Relaxed structures from a DFT study of these cases:
- (cyclopentadienyl)tris(dimethylamido)hafnium adsorbed on a full inhibitor layer of ethanol (bound by EtOH → C2H5O* + ½ H2; 5.7 per nm²) on bare Ru(0001)
- the reaction HfCp(NMe2)3 → C11H22HfN3* + H* (by C-H scission; HfCp(NMe2)3 = (cyclopentadienyl)tris(dimethylamido)hafnium) at a full inhibitor layer of ethanol (bound by EtOH → C2H5O* + ½ H2; 5.7 per nm²) on bare Ru(0001)
- the reaction [C2H5O]* + HfCp(NMe2)3 → NMe2* + [C2H5O]Hf(C5H5)(NMe2)2 (HfCp(NMe2)3 = (cyclopentadienyl)tris(dimethylamido)hafnium) at a full inhibitor layer of ethanol (bound by EtOH → C2H5O* + ½ H2; 5.7 per nm²) on bare Ru(0001)
- the reaction HfCp(NMe2)3 → Hf(C5H5)(NMe2)2* + NMe2* (HfCp(NMe2)3 = (cyclopentadienyl)tris(dimethylamido)hafnium) at a full inhibitor layer of ethanol (bound by EtOH → C2H5O* + ½ H2; 5.7 per nm²) on bare Ru(0001)
- (cyclopentadienyl)tris(dimethylamido)hafnium adsorbed on a full inhibitor layer of ethanol (bound by EtOH → C2H5O* + ½ H2; 5.7 per nm²), less one molecule per cell, on bare Ru(0001)
- the reaction [C2H5O]* + HfCp(NMe2)3 → NMe2* + [C2H5O]Hf(C5H5)(NMe2)2 (HfCp(NMe2)3 = (cyclopentadienyl)tris(dimethylamido)hafnium) at a full inhibitor layer of ethanol (bound by EtOH → C2H5O* + ½ H2; 5.7 per nm²), less one molecule per cell, on bare Ru(0001)
- the reaction HfCp(NMe2)3 → C11H22HfN3* + H* (by C-H scission; HfCp(NMe2)3 = (cyclopentadienyl)tris(dimethylamido)hafnium) at a full inhibitor layer of ethanol (bound by EtOH → C2H5O* + ½ H2; 5.7 per nm²), less one molecule per cell, on bare Ru(0001)
- the reaction HfCp(NMe2)3 → Hf(C5H5)(NMe2)2* + NMe2* (HfCp(NMe2)3 = (cyclopentadienyl)tris(dimethylamido)hafnium) at a full inhibitor layer of ethanol (bound by EtOH → C2H5O* + ½ H2; 5.7 per nm²), less one molecule per cell, on bare Ru(0001)

They can include metastable forms and reference structures, such as a clean host or a free molecule. Learned potentials proposed many of the starting structures, and made any amorphous part.

A slab (C27H63HfN3O8Ru100), relaxed in r2SCAN+rVV10 with the first 50 atoms held:
202
Lattice="13.485 0 0 -6.7425 11.6784 0 0 0 30" pbc="T T F"
Ru 0 1.557 6
Ru 2.697 1.557 6
Ru 5.394 1.557 6
Ru 8.091 1.557 6
Ru 10.788 1.557 6
Ru -1.349 3.893 6
Ru 1.348 3.893 6
Ru 4.045 3.893 6
Ru 6.742 3.893 6
Ru 9.439 3.893 6
Ru -2.697 6.229 6
Ru 0 6.229 6
Ru 2.697 6.229 6
Ru 5.394 6.229 6
Ru 8.091 6.229 6
Ru -4.046 8.564 6
Ru -1.349 8.564 6
Ru 1.348 8.564 6
Ru 4.045 8.564 6
Ru 6.742 8.564 6
Ru -5.394 10.9 6
Ru -2.697 10.9 6
Ru 0 10.9 6
Ru 2.697 10.9 6
Ru 5.394 10.9 6
Ru 1.348 0.779 8.126
Ru 4.045 0.779 8.126
Ru 6.742 0.779 8.126
Ru 9.439 0.779 8.126
Ru 12.136 0.779 8.126
Ru 0 3.114 8.126
Ru 2.697 3.114 8.126
Ru 5.394 3.114 8.126
Ru 8.091 3.114 8.126
Ru 10.788 3.114 8.126
Ru -1.349 5.45 8.126
Ru 1.348 5.45 8.126
Ru 4.045 5.45 8.126
Ru 6.742 5.45 8.126
Ru 9.439 5.45 8.126
Ru -2.697 7.786 8.126
Ru 0 7.786 8.126
Ru 2.697 7.786 8.126
Ru 5.394 7.786 8.126
Ru 8.091 7.786 8.126
Ru -4.046 10.121 8.126
Ru -1.349 10.121 8.126
Ru 1.348 10.121 8.126
Ru 4.045 10.121 8.126
Ru 6.742 10.121 8.126
Ru 0.016 1.554 10.244
Ru 2.683 1.55 10.243
Ru -1.346 3.906 10.245
Ru 4.047 3.9 10.248
Ru 6.742 3.887 10.248
Ru 2.691 6.233 10.242
Ru 8.083 6.239 10.246
Ru -1.355 8.573 10.242
Ru 4.045 8.576 10.242
Ru -0.012 10.901 10.242
Ru 2.715 10.894 10.241
Ru 5.405 1.552 10.258
Ru 8.088 1.567 10.256
Ru 10.775 1.557 10.253
Ru 1.345 3.9 10.272
Ru 9.44 3.885 10.262
Ru -2.694 6.228 10.291
Ru -0.006 6.213 10.257
Ru 5.394 6.234 10.258
Ru -4.056 8.551 10.252
Ru 1.364 8.568 10.252
Ru 6.743 8.559 10.257
Ru -5.399 10.916 10.255
Ru -2.687 10.912 10.26
Ru 5.386 10.9 10.264
Ru 6.769 0.737 12.322
Ru 4.05 0.817 12.307
Ru 9.412 0.755 12.314
Ru 12.104 0.808 12.292
Ru -0.022 3.108 12.291
Ru 2.727 3.092 12.294
Ru 5.345 3.087 12.305
Ru 10.825 3.085 12.304
Ru 8.078 3.169 12.325
Ru 6.777 5.422 12.325
Ru 1.388 5.515 12.341
Ru 4.075 5.462 12.287
Ru 9.42 5.464 12.292
Ru -2.697 7.846 12.318
Ru 0.01 7.806 12.252
Ru 5.407 7.791 12.29
Ru 8.061 7.797 12.299
Ru -4.074 10.111 12.26
Ru -1.391 10.081 12.332
Ru 4.055 10.087 12.305
Ru 6.727 10.085 12.298
Ru 1.369 10.167 12.283
Ru 1.319 0.739 12.366
Ru -1.352 5.461 12.367
Ru 2.698 7.757 12.361
O -1.294 2.376 13.847
O 4.038 2.405 13.886
O 1.35 11.605 13.861
O 7.887 4.566 13.95
O -2.009 8.947 14.046
N 2.018 6.668 14.05
O 1.272 0.499 14.341
O -1.305 5.585 14.331
H 3.834 5.561 14.372
H 0.245 7.858 14.378
H -3.789 9.991 14.461
H 7.249 10.253 14.463
H -3.185 6.385 14.685
H 6.069 11.563 14.69
C 2.989 6.026 14.925
C 1.043 7.319 14.921
C -6.37 11.285 14.908
C -2.916 9.513 14.974
H 6.686 3.364 15.102
C -2.44 5.7 15.14
H 5.753 8.864 15.137
C 7.218 4.316 15.191
H 10.543 4.726 15.229
H 5.475 7.137 15.211
H 7.872 7.469 15.158
C 1.36 11.228 15.236
H -1.828 11.339 15.162
C -1.15 2.486 15.262
C 4.126 2.682 15.284
H 6.47 5.106 15.331
H 0.688 10.37 15.348
H 4.462 3.718 15.392
H -0.191 2.033 15.524
H 10.245 2.185 15.504
H 2.029 3.073 15.539
H -1.101 3.553 15.497
H 2.513 5.226 15.506
H 0.527 6.578 15.539
H 2.378 10.898 15.478
H 3.432 6.758 15.614
H 1.548 8.06 15.556
H -3.336 8.704 15.585
H 4.905 2.037 15.705
H 11.192 0.727 15.793
C 5.875 7.987 15.786
C -2.225 10.557 15.819
H 6.64 0.981 15.863
H 2.506 1.428 15.92
C 11.171 1.81 15.944
H 8.307 1.559 15.954
C 2.817 2.467 15.997
C 7.663 0.696 16.11
C 7.339 7.734 16.081
H 8.93 3.519 16.24
C 8.166 4.284 16.366
H -1.601 7.221 16.414
H -1.397 10.11 16.376
C -6.193 11.179 16.416
H 8.666 5.242 16.494
C -2.047 6.229 16.511
H 7.819 8.609 16.519
H -2.918 11.017 16.527
H -5.197 10.811 16.673
H 7.435 6.903 16.782
H 6.544 10.506 16.842
H 0.425 0.484 16.875
H 11.166 2.015 17.017
H 2.928 2.747 17.048
H -1.315 5.568 16.984
O 5.131 8.177 16.958
H 5.149 5.022 17.072
H 7.702 0.415 17.165
H -2.917 6.305 17.168
H 7.604 4.055 17.277
H 1.464 9.601 17.328
H 3.086 10.013 17.911
H 0.415 7.566 17.966
H 2.677 4.973 18.102
C 4.881 5.252 18.093
C 2.141 9.537 18.192
C 3.58 5.232 18.634
Hf 4.32 7.664 18.636
N 2.339 8.155 18.598
C 1.066 7.527 18.853
H 6.838 5.825 19
H 6.956 8.998 19.002
H 1.698 10.138 19.002
C 5.771 5.687 19.106
H 1.186 6.481 19.131
H 0.522 8.032 19.667
N 5.056 9.092 19.896
C 6.465 9.42 19.885
H 6.625 10.509 19.855
C 3.663 5.645 19.99
C 5.018 5.915 20.283
H 2.836 5.743 20.677
H 6.99 9.038 20.776
H 3.324 9.395 21.032
C 4.387 9.642 21.051
H 4.479 10.739 21.082
H 5.408 6.26 21.229
H 4.806 9.26 21.997

A slab (C27H63HfN3O8Ru100), relaxed in r2SCAN+rVV10 with the first 50 atoms held:
202
Lattice="13.485 0 0 -6.7425 11.6784 0 0 0 30" pbc="T T F"
Ru 0 1.557 6
Ru 2.697 1.557 6
Ru 5.394 1.557 6
Ru 8.091 1.557 6
Ru 10.788 1.557 6
Ru -1.349 3.893 6
Ru 1.348 3.893 6
Ru 4.045 3.893 6
Ru 6.742 3.893 6
Ru 9.439 3.893 6
Ru -2.697 6.229 6
Ru 0 6.229 6
Ru 2.697 6.229 6
Ru 5.394 6.229 6
Ru 8.091 6.229 6
Ru -4.046 8.564 6
Ru -1.349 8.564 6
Ru 1.348 8.564 6
Ru 4.045 8.564 6
Ru 6.742 8.564 6
Ru -5.394 10.9 6
Ru -2.697 10.9 6
Ru 0 10.9 6
Ru 2.697 10.9 6
Ru 5.394 10.9 6
Ru 1.348 0.779 8.126
Ru 4.045 0.779 8.126
Ru 6.742 0.779 8.126
Ru 9.439 0.779 8.126
Ru 12.136 0.779 8.126
Ru 0 3.114 8.126
Ru 2.697 3.114 8.126
Ru 5.394 3.114 8.126
Ru 8.091 3.114 8.126
Ru 10.788 3.114 8.126
Ru -1.349 5.45 8.126
Ru 1.348 5.45 8.126
Ru 4.045 5.45 8.126
Ru 6.742 5.45 8.126
Ru 9.439 5.45 8.126
Ru -2.697 7.786 8.126
Ru 0 7.786 8.126
Ru 2.697 7.786 8.126
Ru 5.394 7.786 8.126
Ru 8.091 7.786 8.126
Ru -4.046 10.121 8.126
Ru -1.349 10.121 8.126
Ru 1.348 10.121 8.126
Ru 4.045 10.121 8.126
Ru 6.742 10.121 8.126
Ru 0.015 1.56 10.249
Ru 4.045 3.896 10.246
Ru 6.738 3.888 10.248
Ru 2.689 6.233 10.242
Ru 8.089 6.236 10.242
Ru -4.06 8.559 10.238
Ru -1.344 8.567 10.244
Ru 4.043 8.575 10.24
Ru 6.734 8.561 10.244
Ru -5.404 10.906 10.24
Ru 2.713 10.894 10.248
Ru 2.679 1.552 10.256
Ru 5.406 1.551 10.258
Ru 8.086 1.57 10.263
Ru 10.774 1.562 10.251
Ru -1.345 3.905 10.251
Ru 1.344 3.899 10.274
Ru 9.441 3.888 10.261
Ru -2.687 6.218 10.285
Ru -0.003 6.213 10.257
Ru 5.39 6.236 10.255
Ru 1.362 8.568 10.26
Ru -2.697 10.91 10.251
Ru -0.005 10.897 10.252
Ru 5.384 10.893 10.27
Ru 1.315 0.717 12.339
Ru 6.772 0.75 12.321
Ru 4.05 0.833 12.309
Ru 9.401 0.755 12.313
Ru 12.101 0.807 12.285
Ru -0.02 3.093 12.304
Ru 2.711 3.086 12.297
Ru 5.354 3.095 12.306
Ru 10.824 3.084 12.313
Ru 8.078 3.157 12.324
Ru 6.769 5.448 12.313
Ru 1.378 5.514 12.338
Ru 4.075 5.468 12.28
Ru 9.392 5.454 12.294
Ru -2.721 7.814 12.281
Ru 0.008 7.806 12.271
Ru 5.407 7.805 12.286
Ru 8.045 7.784 12.285
Ru -4.015 10.096 12.283
Ru -1.396 10.105 12.307
Ru 4.06 10.075 12.309
Ru 6.755 10.128 12.325
Ru 1.368 10.157 12.304
Ru -1.353 5.468 12.371
Ru 2.7 7.756 12.364
O -1.301 2.376 13.874
O 4.052 2.356 13.872
O 8.054 4.733 13.894
O -2.718 9.35 13.868
O 1.402 11.621 13.877
N 2.027 6.66 14.045
O -5.877 11.04 14.014
H 3.827 5.505 14.318
O -1.272 5.639 14.348
H 0.273 7.867 14.36
H -3.089 6.508 14.808
C 2.994 5.97 14.889
C 1.064 7.323 14.919
H 10.474 4.76 14.994
C -2.428 5.682 15.134
H -1.673 11.359 15.131
H 5.897 11.529 15.067
H 6.057 9.082 15.175
C 6.885 11.075 15.235
H 1.852 2.192 15.339
C 3.977 2.369 15.291
C -1.077 2.607 15.264
C 7.921 4.975 15.29
H 5.817 5.38 15.282
C -2.854 9.586 15.268
C 1.67 11.539 15.273
H 2.71 0.649 15.401
H 8.284 1.988 15.45
H -0.854 3.671 15.377
H 2.509 5.15 15.43
H -3.822 10.069 15.438
H 2.751 11.409 15.397
H 6.243 3.672 15.493
H 8.196 6.021 15.478
H 0.532 6.599 15.542
H 1.567 8.07 15.545
H -0.193 2.036 15.558
H 4 3.412 15.621
H 3.466 6.657 15.604
H -0.773 9.926 15.641
H 4.871 1.874 15.686
C -1.721 10.457 15.748
H 1.183 10.639 15.668
C 2.724 1.681 15.758
H 10.326 2.748 15.768
H 8.636 4.336 15.821
C 6.518 4.692 15.761
H -2.86 8.616 15.781
C 6.721 9.68 15.806
H 0.694 0.028 15.942
H 7.685 9.169 15.86
H 6.821 1.131 15.951
C 7.912 1.102 15.97
H 11.008 1.129 15.963
C 11.212 2.195 16.085
H 3.428 8.817 16.347
C -2.081 5.859 16.603
H 2.656 1.696 16.849
H 6.45 4.805 16.847
H -1.471 6.751 16.755
H 6.305 9.738 16.815
H -1.851 10.743 16.795
H 0.916 4.794 16.898
H 8.248 1.133 17.01
H -1.521 5.002 16.984
H 11.39 2.396 17.145
H -2.993 5.961 17.2
C 3.639 8.728 17.423
H 3.553 4.764 17.475
H 4.645 8.302 17.511
H 4.261 10.791 17.563
H 0.286 8.964 17.68
C 1.36 4.65 17.873
H -1.417 8.551 17.946
O 2.715 7.853 18.011
H 2.571 10.504 18.007
C 3.584 10.099 18.07
C 2.743 4.617 18.175
C -0.458 8.749 18.449
H -0.601 9.666 19.047
C 0.645 4.451 19.081
H 3.866 10.043 19.122
H -0.43 4.439 19.181
Hf 1.78 6.71 19.238
N -0.04 7.637 19.269
C 2.882 4.426 19.566
H -1.984 6.934 19.745
C 1.582 4.321 20.127
H 3.816 4.377 20.105
C -1.059 7.284 20.233
H 1.863 9.151 20.592
H -0.712 6.49 20.899
H -1.33 8.143 20.865
N 2.477 7.193 21.102
H 1.35 4.18 21.172
C 2.345 8.609 21.411
H 3.324 9.078 21.59
H 3.197 5.444 22.019
C 3.102 6.511 22.21
H 1.735 8.767 22.314
H 4.109 6.906 22.413
H 2.52 6.636 23.136

A slab (C16H40O8Ru100), relaxed in r2SCAN+rVV10 with the first 50 atoms held:
164
Lattice="13.485 0 0 -6.7425 11.6784 0 0 0 25" pbc="T T F"
Ru 0 1.557 6
Ru 2.697 1.557 6
Ru 5.394 1.557 6
Ru 8.091 1.557 6
Ru 10.788 1.557 6
Ru -1.349 3.893 6
Ru 1.348 3.893 6
Ru 4.045 3.893 6
Ru 6.742 3.893 6
Ru 9.439 3.893 6
Ru -2.697 6.229 6
Ru 0 6.229 6
Ru 2.697 6.229 6
Ru 5.394 6.229 6
Ru 8.091 6.229 6
Ru -4.046 8.564 6
Ru -1.349 8.564 6
Ru 1.348 8.564 6
Ru 4.045 8.564 6
Ru 6.742 8.564 6
Ru -5.394 10.9 6
Ru -2.697 10.9 6
Ru 0 10.9 6
Ru 2.697 10.9 6
Ru 5.394 10.9 6
Ru 1.348 0.779 8.126
Ru 4.045 0.779 8.126
Ru 6.742 0.779 8.126
Ru 9.439 0.779 8.126
Ru 12.136 0.779 8.126
Ru 0 3.114 8.126
Ru 2.697 3.114 8.126
Ru 5.394 3.114 8.126
Ru 8.091 3.114 8.126
Ru 10.788 3.114 8.126
Ru -1.349 5.45 8.126
Ru 1.348 5.45 8.126
Ru 4.045 5.45 8.126
Ru 6.742 5.45 8.126
Ru 9.439 5.45 8.126
Ru -2.697 7.786 8.126
Ru 0 7.786 8.126
Ru 2.697 7.786 8.126
Ru 5.394 7.786 8.126
Ru 8.091 7.786 8.126
Ru -4.046 10.121 8.126
Ru -1.349 10.121 8.126
Ru 1.348 10.121 8.126
Ru 4.045 10.121 8.126
Ru 6.742 10.121 8.126
Ru 0.001 1.537 10.245
Ru 2.707 1.552 10.241
Ru 8.094 1.558 10.246
Ru 10.798 1.561 10.229
Ru 4.054 3.89 10.247
Ru 6.747 3.885 10.242
Ru -0.002 6.228 10.225
Ru 5.391 6.241 10.247
Ru -4.05 8.564 10.245
Ru -0.011 10.893 10.245
Ru 2.706 10.895 10.249
Ru 5.383 1.555 10.279
Ru -1.369 3.894 10.275
Ru 1.361 3.916 10.251
Ru 9.444 3.899 10.268
Ru -2.695 6.226 10.25
Ru 2.699 6.22 10.291
Ru 8.091 6.236 10.255
Ru -1.34 8.566 10.272
Ru 1.342 8.561 10.287
Ru 4.045 8.564 10.254
Ru 6.737 8.558 10.252
Ru -5.399 10.893 10.26
Ru -2.699 10.903 10.259
Ru 5.394 10.894 10.257
Ru 4.064 0.749 12.35
Ru 1.339 0.801 12.311
Ru 6.778 0.77 12.293
Ru 9.41 0.775 12.301
Ru 12.12 0.784 12.305
Ru 0.047 3.098 12.274
Ru 2.65 3.097 12.289
Ru 5.424 3.143 12.305
Ru 8.099 3.132 12.288
Ru 10.788 3.09 12.345
Ru 4.077 5.436 12.32
Ru 6.707 5.427 12.302
Ru 9.453 5.398 12.285
Ru -1.349 5.451 12.311
Ru 1.326 5.477 12.324
Ru -2.771 7.797 12.317
Ru -0.027 7.769 12.336
Ru 2.738 7.774 12.311
Ru 5.421 7.793 12.288
Ru 8.122 7.773 12.343
Ru -4.073 10.132 12.286
Ru -1.36 10.089 12.306
Ru 1.316 10.135 12.303
Ru 4.048 10.078 12.348
Ru 6.748 10.133 12.287
O -0.12 6.21 13.847
O 8.098 0.061 13.872
O 11.086 1.688 13.918
O 1.385 2.351 13.869
O 5.493 4.647 13.883
O -4.044 7.585 14.021
O 3.926 0.598 14.328
O 4.048 9.994 14.332
H 3.247 8.082 14.517
H -4.015 9.607 14.536
H -1.793 10.475 14.544
H 8.628 2.469 14.912
H 2.154 9.42 14.923
H 5.84 0.257 14.985
H 3.445 3.551 15.038
C -4.064 8.597 15.011
C 3.209 9.108 14.995
C -1.904 11.493 15.022
H -1.199 2.826 15.137
C 8.338 0.361 15.245
H 13.121 0.468 15.206
C 11.592 1.979 15.22
C -0.425 6.195 15.245
H 5.667 6.905 15.243
H 7.291 8.694 15.228
H 6.966 2.022 15.333
C 1.649 2.428 15.276
H 2.01 4.555 15.274
C 5.808 4.767 15.272
H 6.898 4.722 15.377
H -1.482 6.463 15.354
H 9.389 0.133 15.45
C 8.017 1.808 15.541
H 2.166 1.506 15.556
C 2.503 3.63 15.586
H -0.294 5.166 15.599
H 0.315 8.173 15.611
H -3.155 8.501 15.622
H 4.167 6.083 15.704
C 12.261 0.762 15.816
H 10.746 2.308 15.837
H 0.693 2.481 15.799
H 5.378 3.907 15.797
C 5.255 6.063 15.807
H 1.519 6.892 15.824
H 4.834 11.594 15.829
C 8.17 8.509 15.853
H 0.974 11.368 15.853
C 0.472 7.156 15.982
H 8.082 7.516 16.297
H 4.68 8.738 16.527
C 3.622 8.993 16.454
H -3.337 10.87 16.517
C -2.342 11.314 16.465
H 8.224 2.044 16.589
H 2.717 3.685 16.658
H -5.294 9.254 16.653
H 12.605 0.974 16.832
H 5.512 6.192 16.862
H 4.364 0.609 16.961
H 3.036 8.233 16.975
H 3.467 9.95 16.957
H -1.641 10.675 17.009
H 0.261 7.133 17.054

A slab (C27H63HfN3O8Ru100), relaxed in r2SCAN+rVV10 with the first 50 atoms held:
202
Lattice="13.485 0 0 -6.7425 11.6784 0 0 0 30" pbc="T T F"
Ru 0 1.557 6
Ru 2.697 1.557 6
Ru 5.394 1.557 6
Ru 8.091 1.557 6
Ru 10.788 1.557 6
Ru -1.349 3.893 6
Ru 1.348 3.893 6
Ru 4.045 3.893 6
Ru 6.742 3.893 6
Ru 9.439 3.893 6
Ru -2.697 6.229 6
Ru 0 6.229 6
Ru 2.697 6.229 6
Ru 5.394 6.229 6
Ru 8.091 6.229 6
Ru -4.046 8.564 6
Ru -1.349 8.564 6
Ru 1.348 8.564 6
Ru 4.045 8.564 6
Ru 6.742 8.564 6
Ru -5.394 10.9 6
Ru -2.697 10.9 6
Ru 0 10.9 6
Ru 2.697 10.9 6
Ru 5.394 10.9 6
Ru 1.348 0.779 8.126
Ru 4.045 0.779 8.126
Ru 6.742 0.779 8.126
Ru 9.439 0.779 8.126
Ru 12.136 0.779 8.126
Ru 0 3.114 8.126
Ru 2.697 3.114 8.126
Ru 5.394 3.114 8.126
Ru 8.091 3.114 8.126
Ru 10.788 3.114 8.126
Ru -1.349 5.45 8.126
Ru 1.348 5.45 8.126
Ru 4.045 5.45 8.126
Ru 6.742 5.45 8.126
Ru 9.439 5.45 8.126
Ru -2.697 7.786 8.126
Ru 0 7.786 8.126
Ru 2.697 7.786 8.126
Ru 5.394 7.786 8.126
Ru 8.091 7.786 8.126
Ru -4.046 10.121 8.126
Ru -1.349 10.121 8.126
Ru 1.348 10.121 8.126
Ru 4.045 10.121 8.126
Ru 6.742 10.121 8.126
Ru 10.787 1.548 10.249
Ru 8.107 1.568 10.234
Ru -1.349 3.903 10.243
Ru 4.054 3.898 10.23
Ru 9.432 3.897 10.249
Ru 8.114 6.234 10.24
Ru 6.745 8.546 10.233
Ru -4.041 8.56 10.244
Ru -2.691 10.895 10.207
Ru -0.007 10.887 10.239
Ru 2.713 10.891 10.243
Ru 0.006 1.549 10.262
Ru 2.685 1.562 10.272
Ru 5.394 1.568 10.268
Ru 1.346 3.893 10.295
Ru 6.749 3.869 10.262
Ru -2.693 6.218 10.252
Ru 0.006 6.227 10.253
Ru 2.699 6.229 10.278
Ru 5.381 6.241 10.255
Ru -1.328 8.559 10.266
Ru 1.351 8.554 10.267
Ru 4.056 8.567 10.272
Ru -5.387 10.908 10.263
Ru 5.383 10.901 10.279
Ru 4.061 0.731 12.279
Ru 6.794 0.789 12.281
Ru 9.396 0.76 12.304
Ru 12.104 0.815 12.319
Ru -0.042 3.103 12.302
Ru 2.743 3.123 12.302
Ru 5.398 3.118 12.321
Ru 8.103 3.147 12.3
Ru 10.808 3.109 12.301
Ru 4.063 5.422 12.308
Ru 6.792 5.417 12.266
Ru 9.464 5.421 12.297
Ru -1.376 5.478 12.293
Ru -2.7 7.746 12.293
Ru -0.016 7.794 12.301
Ru 2.72 7.777 12.314
Ru 8.069 7.776 12.318
Ru -4.015 10.122 12.283
Ru -1.361 10.107 12.307
Ru 6.753 10.119 12.271
Ru 1.301 10.151 12.286
Ru 1.359 0.77 12.375
Ru 1.309 5.471 12.366
Ru 5.487 7.758 12.358
Ru 4.026 10.1 12.372
O 4.095 3.912 13.848
O -2.653 10.878 13.805
O 8.048 0.043 13.863
O 11.929 2.355 13.924
N 6.865 7.829 14.049
H 6.632 9.993 14.212
O 1.631 0.624 14.335
H 3.113 7.973 14.309
O 1.28 5.574 14.357
O 3.881 9.928 14.37
H 6.971 5.751 14.529
H -2.709 8.236 14.549
H 0.483 3.711 14.72
C 6.917 9.081 14.796
H 1.954 9.271 14.756
H -0.637 5.062 14.934
C 3.014 8.977 14.865
H 13.23 0.189 15.032
C 7.116 6.741 14.994
H 5.258 1.1 15.143
H 6.936 2.14 15.096
C 0.422 4.755 15.086
H 4.678 6.115 15.125
H -2.822 6.573 15.137
H -0.443 7.315 15.063
H 10.536 0.595 15.212
H 10.555 3.236 15.165
H 7.914 9.249 15.219
C -2.555 10.933 15.236
C 7.877 0.212 15.266
C 0.645 0.752 15.316
H 8.678 2.207 15.296
C 11.412 2.56 15.251
C 4.246 4.028 15.272
H 3.521 1.26 15.41
H 0.332 1.801 15.395
H 8.149 6.791 15.364
H 5.249 3.665 15.528
H 3.011 5.757 15.547
C -2.558 7.595 15.453
H -1.722 10.291 15.529
C 7.779 1.679 15.617
H 6.16 9.094 15.589
H -3.472 10.511 15.649
H 0.227 11.35 15.559
C 4.402 0.679 15.671
H 3.515 3.359 15.736
C 4.042 5.453 15.715
H -1.306 3.078 15.834
H 6.432 6.807 15.85
H 1.986 11.419 15.768
C 11.007 1.27 15.931
C -1.102 7.65 15.872
H -0.808 8.664 16.152
C 3.3 8.666 16.326
H 11.854 0.743 16.362
O -3.423 8.037 16.46
H 4.302 8.25 16.451
C 0.764 4.777 16.572
C 1.132 0.291 16.683
H 4.585 0.743 16.749
H 10.301 1.486 16.736
H 7.651 1.814 16.695
H -0.939 7.003 16.739
H 2.573 7.95 16.715
H -5.319 10.917 16.689
H 1.693 4.24 16.767
H 4.297 5.565 16.774
H -2.878 5.004 16.858
H 0.884 5.805 16.92
H 3.237 9.59 16.907
H 1.984 0.886 17.018
H -0.029 4.302 17.158
H 0.331 0.42 17.417
H 8.029 5.313 17.529
H 6.988 7.864 17.69
C 10.236 5.258 17.841
H 6.509 9.531 18.007
H -2.757 10.235 18.043
H -0.99 10.104 18.074
C 8.874 5.432 18.194
Hf -3.621 7.717 18.386
C 6.972 8.641 18.46
C -1.901 9.986 18.682
N 8.307 8.918 18.942
C -2.467 5.517 18.984
H -1.389 5.492 19.03
N -2.019 8.639 19.222
H 6.303 8.299 19.267
H 0.054 8.339 19.477
H -1.868 10.738 19.484
C 8.816 5.782 19.565
H -5.59 10.887 19.586
C -5.193 9.936 19.971
C -3.342 5.849 20.05
H 7.919 5.987 20.13
C -0.885 8.317 20.052
H -4.186 10.116 20.349
H -0.99 7.326 20.49
H 7.658 9.643 20.823
H -0.775 9.039 20.873
H -3.051 6.107 21.057
